Relaxed structures: amorphous Zr51Ti32Hf17 oxide

A learned potential made each cell by melting and quenching, and DFT then relaxed it at 0 K.

A cell of the glass, with its volume free (Hf6O68Ti11Zr17), relaxed in r2SCAN+rVV10:
102
Lattice="10.6501 0 0 0 10.6501 0 0 0 10.6501" pbc="T T T"
O 9.596 0.416 0.408
O 6.258 8.018 0.382
O 6.803 0.235 0.624
O 4.04 0.927 0.588
Ti 4.869 4.874 0.649
O 9.058 8.72 0.723
Ti 0.017 1.792 0.921
O 3.253 3.98 0.861
O 1.199 8.691 0.931
O 3.849 8.902 0.988
O 9.484 3.127 1.172
O 3.756 6.483 1.211
Zr 2.583 10.462 1.408
O 0.982 4.675 1.533
O 5.877 3.422 1.599
Zr 8.04 7.132 1.693
Zr 5.397 1.411 1.85
O 8.32 4.986 1.777
O 6.044 5.989 1.784
O 1.619 1.722 1.859
Ti 4.997 7.702 1.898
Hf 8.36 10.294 1.933
O 10.057 6.65 2.253
Ti 2.117 3.44 2.501
Ti 10.053 4.607 2.621
Ti 0.47 8.14 2.563
O 7.093 8.774 2.672
O 3.745 2.436 2.963
O 6.901 0.625 3.148
O 9.421 1.015 3.147
O 4.34 10.559 3.126
Hf 6.811 4.489 3.167
O 9.803 9.238 3.267
O 1.541 10.134 3.274
O 0.439 3.201 3.409
O 1.752 7.406 3.55
O 4.947 7.858 3.785
O 8.596 3.702 3.93
O 7.653 6.31 3.87
O 2.597 4.375 4.065
O 5.069 5.077 4.1
O 6.081 2.762 4.179
Zr 6.048 9.632 4.334
Ti 10.567 0.111 4.367
Ti 4.276 3.348 4.423
O 10.613 5.359 4.43
Hf 7.89 1.775 4.618
Zr 3.036 0.247 4.75
O 1.316 1.299 4.979
Zr 1.947 6.205 5.101
Ti 8.825 5.542 5.217
O 7.753 10.427 5.341
Zr 5.682 6.479 5.478
O 9.689 1.657 5.605
O 3.607 2.198 5.619
Zr 0.574 3.277 5.584
O 4.937 0.102 5.782
O 7.11 4.864 5.765
O 6.566 8.266 5.818
O 2.501 9.35 5.839
O 10.227 9.672 5.911
O 3.701 6.31 6.098
O 8.957 7.019 6.251
O 1.888 4.521 6.531
O 7.46 2.214 6.596
O 9.721 4.463 6.581
O 0.937 7.094 6.629
Zr 8.31 8.986 6.775
Ti 4.6 1.336 7.22
Hf 1.106 9.064 7.17
O 0.489 2.395 7.521
O 4.962 3.275 7.471
O 5.63 5.778 7.494
Zr 6.937 3.926 7.629
Hf 9.195 1.516 7.653
O 2.944 0.81 7.793
Zr 3.591 4.912 7.781
Zr 10.113 6.158 7.912
O 0.197 0.11 8.309
O 8.122 5.516 8.313
O 8.191 10.522 8.263
O 9.985 8.21 8.386
O 7.247 8.282 8.405
O 5.559 0.655 8.553
Ti 1.587 1.571 8.762
O 8.416 2.892 8.89
O 2.682 3.341 8.876
O 2.11 5.999 9.003
O 4.776 8.413 9.047
O 1.816 8.727 9.045
Zr 6.448 6.664 9.271
Zr 6.389 9.814 9.532
O 10.362 5.119 9.658
O 4.433 5.818 9.654
O 6.423 4.484 9.918
Zr 3.253 7.65 10.007
Zr 10.59 9.442 10.043
O 0.593 2.674 10.076
Hf 1.602 4.442 10.197
O 1.427 0.351 10.426
Zr 8.513 4.403 10.354
O 8.133 6.428 10.478

A cell of the glass, with its volume free (Hf5O66Ti11Zr17), relaxed in r2SCAN+rVV10:
99
Lattice="10.6237 0 0 0 10.6237 0 0 0 10.6237" pbc="T T T"
O 5.258 1.565 0.013
O 6.286 4.066 0.213
O 10.189 7.432 0.348
Ti 4.659 10.342 0.294
Hf 0.866 1.659 0.411
O 7.214 7.123 0.361
Ti 10.535 5.523 0.541
O 10.401 10.458 0.53
O 8.814 4.68 0.941
O 3.402 4.884 0.871
O 2.292 0.269 1.146
Zr 1.245 9.006 1.076
O 7.886 1.576 1.214
O 8.045 9.256 1.38
Ti 5.529 4.257 1.825
O 10.156 1.981 1.981
O 0.92 5.273 1.962
O 4.762 10.587 2.027
Ti 8.518 3.267 2.094
O 2.688 8.165 2.144
Zr 9.168 0.055 2.269
O 5.64 6.109 2.295
O 1.761 2.712 2.441
Ti 2.536 4.41 2.387
O 4.254 3.075 2.468
Zr 7.281 7.679 2.507
O 10.57 9.154 2.721
O 6.921 3.642 2.829
Zr 3.354 1.196 2.866
Zr 4.072 7.22 3.086
O 8.671 6.743 3.419
O 1.522 0.585 3.748
O 9.44 3.777 3.671
O 3.051 5.573 3.707
O 5.718 8.366 3.671
O 8.242 9.462 3.864
Hf 0.354 2.314 4.012
O 9.229 1.149 4.121
O 0.442 6.504 4.307
O 4.097 0.069 4.5
Zr 10.029 8.298 4.464
O 3.256 2.446 4.882
O 1.004 4.047 5.024
Zr 9.768 5.216 5.13
O 3.685 7.663 5.067
O 1.332 8.631 5.215
Ti 8.232 0.138 5.351
O 6.688 1.233 5.475
Zr 2.031 6.48 5.626
Zr 5.101 8.92 5.626
Zr 2.006 10.462 5.6
O 8.855 6.966 5.919
O 9.79 9.796 5.948
Zr 4.724 1.581 5.958
O 0.911 1.692 5.991
O 5.606 3.518 6.217
O 5.918 6.737 6.205
O 7.085 9.209 6.232
Ti 2.166 3.216 6.348
O 3.231 4.937 6.39
O 9.249 3.827 6.658
O 3.844 10.196 6.714
O 0.398 5.989 6.822
Ti 7.44 7.517 6.828
O 8.705 1.176 6.946
Zr 7.419 2.84 7.035
Hf 5.053 5.155 7.315
O 3.351 2.064 7.384
O 2.353 7.404 7.543
O 1.453 10.163 7.572
O 7.035 4.793 7.835
O 5.023 8.437 7.905
Zr 10.111 10.597 7.902
O 1.498 3.805 8.037
O 5.942 1.747 8.173
O 9.904 8.575 8.441
Zr 3.061 9.13 8.459
Hf 10.184 3.546 8.552
Hf 0.584 7.042 8.555
O 7.54 7.547 8.673
O 4.077 4.028 8.864
O 0.11 1.601 9.094
Ti 4.178 2.034 9.146
O 8.236 2.897 9.084
O 9.579 5.473 9.191
O 5.425 6.13 9.197
O 8.522 10.515 9.295
O 3.596 0.274 9.362
Ti 5.644 7.901 9.529
Ti 2.516 4.3 9.817
Zr 7.447 5.323 9.777
O 1.573 8.592 9.758
O 1.482 5.875 9.946
Zr 7.191 1.275 9.951
Zr 8.62 8.628 10.138
O 6.294 9.802 10.158
O 2.671 2.501 10.286
O 4.131 8.525 10.379
O 0.459 3.694 10.487

A cell of the glass, with its volume free (Hf6O66Ti10Zr17), relaxed in r2SCAN+rVV10:
99
Lattice="10.7251 0 0 0 10.7251 0 0 0 10.7251" pbc="T T T"
O 10.041 10.065 0.06
Ti 3.515 10.509 0.185
O 4.678 3.908 0.287
O 5.385 9.23 0.312
Zr 2.057 6.944 0.473
O 2.708 1.455 0.715
Ti 8.063 5.117 0.722
Hf 9.62 8.034 0.651
O 0.94 3.07 0.831
O 4.148 7.095 0.77
Hf 6.139 2.55 0.867
O 2.834 8.974 1.126
Ti 8.552 0.262 1.17
O 9.732 1.557 1.174
O 9.325 4.165 1.328
O 2.752 5.192 1.396
O 6.696 4.474 1.804
Zr 4.856 5.424 1.785
O 8.398 6.762 1.779
O 0.591 7.677 1.81
O 7.112 1.158 2.056
Ti 4.593 8.66 2.132
O 8.696 9.3 2.117
O 4.248 10.637 2.125
Ti 10.688 3.343 2.331
O 5.818 7.175 2.415
O 4.929 2.444 2.626
O 1.364 10.692 2.572
Ti 2.717 1.076 2.656
O 2.238 2.773 3.242
O 6.105 9.457 3.221
Hf 7.504 7.991 3.261
O 0.259 4.761 3.366
Zr 1.41 8.752 3.406
O 10.214 2.043 3.501
O 3.404 8.016 3.601
Hf 5.83 0.763 3.653
O 4.691 5.056 3.733
O 3.64 0.805 4.325
Zr 3.858 3.288 4.309
O 0.622 7.197 4.596
O 7.712 1.204 4.688
Ti 9.156 2.421 4.864
O 8.299 4.008 4.865
O 0.418 9.64 4.859
O 6.398 7.118 4.974
O 8.377 8.617 5.036
O 5.437 2.261 5.223
O 2.714 5.104 5.242
Zr 0.656 5.254 5.224
Zr 4.413 6.689 5.191
O 5.776 10.508 5.659
O 0.048 3.276 5.777
Zr 10.243 8.323 6.033
O 3.113 2.69 6.319
O 4.579 8.246 6.341
Zr 6.581 8.714 6.332
Zr 3.878 0.689 6.35
O 9.811 6.034 6.483
Zr 6.87 1.558 6.586
O 8.846 2.251 6.821
Zr 8.372 4.517 6.817
O 4.618 5.428 6.881
O 2.492 10.252 6.942
Ti 3.094 4.362 7.1
O 1.074 7.415 7.349
O 6.644 3.429 7.446
O 1.318 4.722 7.433
O 8.56 8.189 7.633
O 10.715 9.653 7.673
O 7.488 10.578 7.695
Zr 0.1 2.747 7.772
O 7.195 5.87 7.764
O 5.213 1.088 7.861
O 9.708 4.255 8.421
Hf 1.911 9.04 8.383
O 6.083 8.457 8.464
Hf 0.137 6.072 8.599
O 3.752 4.069 8.793
Zr 5.768 4.605 8.837
Zr 9.169 10.113 8.837
O 10.098 1.232 8.963
Ti 7.621 7.287 8.97
O 1.567 2.489 9.168
O 4.003 9.713 9.176
O 3.031 7.441 9.294
Zr 6.015 10.566 9.302
Ti 4.739 7.907 9.821
O 0.439 7.742 9.897
O 1.796 10.361 9.944
O 1.399 5.333 9.986
O 8.996 6.327 9.979
O 6.046 6.394 9.957
O 8.087 8.728 10.103
O 7.145 3.78 10.166
O 7.676 0.596 10.265
O 5.07 1.139 10.565
Zr 0.611 1.166 10.628
Zr 2.617 3.703 10.587

A cell of the glass, with its volume free (Hf6O68Ti11Zr17), relaxed in r2SCAN+rVV10:
102
Lattice="10.6722 0 0 0 10.6722 0 0 0 10.6722" pbc="T T T"
O 5.569 4.402 0.191
O 1.141 7.211 0.177
O 2.75 0.25 0.318
O 6.682 0.254 0.34
O 9.353 9.845 0.424
Ti 3.846 3.454 0.533
O 7.823 2.351 0.637
Hf 9.757 3.527 0.714
Zr 2.337 8.9 0.659
O 4.773 1.873 0.916
O 4.497 9.405 0.903
O 5.803 6.748 1.317
Zr 1.732 5.681 1.438
Hf 8.852 8.185 1.599
Zr 6.928 4.91 1.938
Ti 6.405 1.377 1.984
O 2.961 3.959 2.043
O 0.464 4.179 2.144
O 3.123 7.211 2.084
O 7.189 8.905 2.206
O 8.645 6.296 2.4
O 1.305 9.128 2.363
Zr 5.147 8.496 2.519
O 8.73 3.867 2.56
O 6.169 3.105 2.696
O 10.518 1.7 2.8
O 2.305 0.826 2.994
O 5.425 0.189 3.078
O 7.817 0.929 3.102
O 0.643 6.491 3.057
O 9.557 9.316 3.095
Zr 1.7 2.805 3.384
Ti 9.917 5.267 3.447
O 6.091 5.49 3.63
Zr 0.424 10.584 3.575
O 3.652 9.249 3.746
Ti 3.817 0.484 4.008
O 3.933 2.432 4.031
Zr 2.093 7.842 4.008
Zr 8.929 2.307 4.18
Zr 7.872 9.601 4.298
O 6.19 8.32 4.356
O 10.519 3.57 4.466
Ti 5.468 3.387 4.598
O 2.05 4.115 4.849
O 7.498 3.611 4.934
O 3.68 6.846 4.92
O 9.373 0.44 5.061
O 1.301 9.459 5.058
O 1.231 1.428 5.246
O 9.34 5.601 5.151
Hf 5.694 6.601 5.265
O 8.876 8.259 5.31
O 1.199 6.845 5.635
O 4.776 4.69 5.73
O 3.616 0.393 5.893
O 5.738 2.131 5.872
Zr 2.818 5.372 6.149
Zr 0.771 3.076 6.391
Hf 10.009 7.092 6.431
O 7.345 10.313 6.425
O 9.306 2.676 6.493
Ti 8.138 4.488 6.451
O 7.089 5.923 6.51
Hf 1.752 10.494 6.762
O 5.574 8.016 6.879
O 2.895 3.152 7.035
Zr 9.115 0.678 7.175
Hf 4.288 1.858 7.219
O 10.435 9.763 7.311
O 1.122 4.839 7.414
O 2.785 8.878 7.41
O 9.318 5.451 7.657
Ti 6.874 9.095 7.682
O 0.596 1.415 7.792
O 3.346 6.268 7.929
O 8.332 7.872 7.902
Ti 4.116 8.031 8.125
O 7.161 4.146 8.192
O 0.333 7.34 8.283
O 3.102 0.635 8.435
O 5.439 9.605 8.775
O 8.357 10.186 8.84
O 8.183 1.864 8.87
O 5.407 2.053 8.987
Zr 7.925 6.079 8.999
Zr 1.52 5.926 9.08
O 5.958 6.675 9.18
Zr 9.951 8.816 9.248
Ti 6.934 3.032 9.566
Zr 1.428 1.163 9.752
O 0.997 9.762 9.795
O 3.625 7.782 9.938
Zr 4.641 0.3 10.191
O 2.579 2.772 10.161
Ti 8.418 0.651 10.449
O 0.447 4.736 10.389
O 8.875 7.363 10.368
O 3.166 5.314 10.524
Ti 4.824 6.342 10.522
O 10.276 1.751 10.569
O 8.201 4.676 10.574

A cell of the glass, with its volume free (Hf5O66Ti11Zr17), relaxed in r2SCAN+rVV10:
99
Lattice="10.646 0 0 0 10.646 0 0 0 10.646" pbc="T T T"
Zr 8.057 4.325 0.049
O 5.236 8.013 0.032
O 9.268 6.074 0.255
O 7.296 9.988 0.338
O 9.703 10.283 0.289
O 8.169 1.988 0.46
O 5.16 2.3 0.82
Ti 0.713 3.505 0.911
O 2.57 3.218 0.979
O 4.608 4.891 0.962
Zr 3.492 9.113 1.078
O 1.434 9.63 1.107
Ti 2.859 5.493 1.307
O 3.337 0.65 1.437
Zr 5.846 6.633 1.432
Zr 5.899 0.492 1.464
O 0.329 1.797 1.55
O 9.524 3.746 1.632
O 0.949 5.288 1.731
O 3.53 7.114 1.73
O 7.166 4.925 1.899
Zr 8.754 9.308 1.926
Ti 9.92 6.14 1.973
Ti 9.128 1.848 2.056
O 7.347 7.884 2.099
O 10.163 7.875 2.104
O 5.222 9.36 2.383
Hf 4.066 2.838 2.502
Zr 1.575 0.368 2.59
O 7.633 0.594 2.622
O 10.088 0.077 2.962
O 3.182 4.622 3.127
O 5.181 1.254 3.233
O 2.574 9.413 3.274
O 2.485 1.945 3.583
O 9.056 5.588 3.573
O 5.868 6.494 3.603
O 8.533 2.571 3.789
O 5.774 3.572 3.778
Ti 6.945 5.025 3.779
Zr 6.302 8.578 4.027
O 8.305 9.165 4.128
Zr 6.623 1.722 4.518
O 1.623 6.628 4.451
Zr 9.646 4.008 4.73
Ti 2.481 5.125 4.757
Ti 9.775 10.231 4.789
O 0.996 3.858 4.868
Zr 2.236 8.492 5.027
O 4.414 8.635 5.185
O 0.335 9.074 5.221
O 0.149 1.188 5.28
O 6.261 10.403 5.31
O 7.693 4.681 5.486
O 3.984 5.786 5.5
O 4.283 1.772 5.6
Zr 2.056 1.942 5.605
O 6.685 7.659 5.919
O 2.555 10.548 5.955
O 8.744 0.168 6.26
Zr 4.504 10.465 6.449
O 6.491 2.3 6.483
O 9.368 3.181 6.509
O 2.937 3.648 6.553
Zr 4.824 7.089 6.655
O 2.802 7.889 6.967
O 9.224 7.872 7.028
Zr 7.689 9.102 7.013
Ti 4.648 2.861 7.105
Ti 9.94 1.465 7.2
O 5.59 4.542 7.397
O 0.994 2.245 7.465
Hf 7.604 3.717 7.477
O 1.063 5.667 7.818
O 5.421 9.061 7.769
O 4.443 1.21 8.058
Hf 1.692 3.93 8.408
O 10.08 0.097 8.536
O 8.685 2.114 8.505
O 4.284 6.501 8.536
O 8.646 5.034 8.622
O 7.282 10.555 8.555
Hf 2.253 7.128 8.742
Zr 9.317 6.929 8.751
O 3.651 3.378 8.973
O 7.617 8.055 8.977
O 0.373 7.938 9.258
O 6.638 3.502 9.39
Zr 5.068 4.882 9.491
Ti 6.154 9.155 9.592
Ti 8.53 0.598 9.684
O 1.913 0.894 9.66
O 0.312 3.6 9.849
O 2.709 8.797 9.795
Hf 0.823 9.879 9.878
Zr 3.684 1.532 10.068
O 2.477 5.532 10.097
O 6.637 5.859 10.326
O 4.862 10.454 10.353

A cell of the glass, with its volume free (Hf6O66Ti10Zr17), relaxed in r2SCAN+rVV10:
99
Lattice="10.5247 0 0 0 10.5247 0 0 0 10.5247" pbc="T T T"
Ti 10.006 2.592 0.018
O 5.096 6.845 0.025
O 8.407 3.744 0.26
O 5.56 4.352 0.432
O 1.815 9.013 0.384
Zr 5.146 0.298 0.553
O 0.964 1.467 0.646
O 7.652 6.33 0.586
O 6.987 9.727 0.598
O 8.971 0.976 0.708
O 9.274 8.613 0.809
O 10.124 5.885 0.948
O 4.168 9.045 1.036
Zr 1.697 5.397 1.109
O 6.543 2.06 1.19
Zr 0.254 10.133 1.15
O 3.102 3.83 1.265
Ti 5.873 6.053 1.505
Ti 8.853 4.874 1.884
O 4.042 1.372 2.004
Zr 5.049 3.171 2.233
Ti 2.646 8.664 2.151
O 9.625 3.132 2.295
O 1.186 7.404 2.269
Zr 7.839 8.811 2.347
O 6.07 7.636 2.398
Zr 8.14 1.657 2.598
O 7.211 5.127 2.698
O 4.742 5.141 2.788
O 1.653 10.125 2.765
O 9.502 10.275 2.89
O 6.983 0.013 3.107
O 3.444 7.116 3.136
O 8.843 7.29 3.203
O 1.475 4.946 3.255
O 4.004 9.551 3.4
O 6.565 2.67 3.636
O 9.468 5.026 3.809
Hf 3.2 0.894 3.893
Zr 0.251 6.73 3.949
Ti 4.82 7.996 3.896
O 1.239 1.782 3.985
O 3.905 3 4.063
Zr 3.265 5.17 4.426
Zr 0.078 3.397 4.507
O 6.85 8.373 4.535
Hf 0.133 0.121 4.629
O 9.183 1.747 4.611
Zr 7.512 6.213 4.568
O 0.405 8.603 4.773
O 4.996 0.826 4.894
O 5.339 6.463 5.02
Hf 6.766 10.325 5.112
O 1.944 6.572 5.328
Hf 5.586 2.906 5.434
O 2.172 10.358 5.396
O 7.062 4.455 5.638
O 1.726 3.896 5.665
O 4.05 8.369 5.68
O 9.261 6.576 5.766
O 8.687 9.924 5.886
O 4.285 4.433 6.108
Zr 2.028 8.464 6.145
O 6.915 1.508 6.34
O 9.556 3.633 6.423
O 0.144 0.819 6.646
Ti 5.425 7.58 6.696
O 6.07 9.389 6.832
O 7.155 6.865 6.861
Zr 8.896 1.79 7.048
O 4.431 2.017 7.044
Hf 8.967 8.217 6.968
Zr 2.912 3.342 7.213
Zr 8.138 4.933 7.368
O 0.314 8.664 7.382
Hf 5.652 0.589 7.938
O 4.378 6.963 8.087
O 2.629 9.277 8.061
Zr 1.106 0.136 8.286
O 7.746 3.133 8.262
O 1.957 2.005 8.369
O 7.703 0.45 8.501
O 6.274 4.921 8.673
O 9.279 6.042 8.651
O 9.952 2.026 8.884
O 8.358 8.372 8.934
O 3.446 4.117 9.016
O 5.139 9.684 9.236
Ti 4.693 5.497 9.332
O 5.647 1.862 9.513
O 10.284 10.081 9.592
Zr 3.509 8.39 9.736
Ti 6.775 3.292 9.9
Ti 8.355 10.015 9.885
O 3.366 0.697 10.101
Ti 9.029 6.966 10.21
O 2.673 6.496 10.309
Zr 2.571 2.484 10.38
O 0.868 3.885 10.45
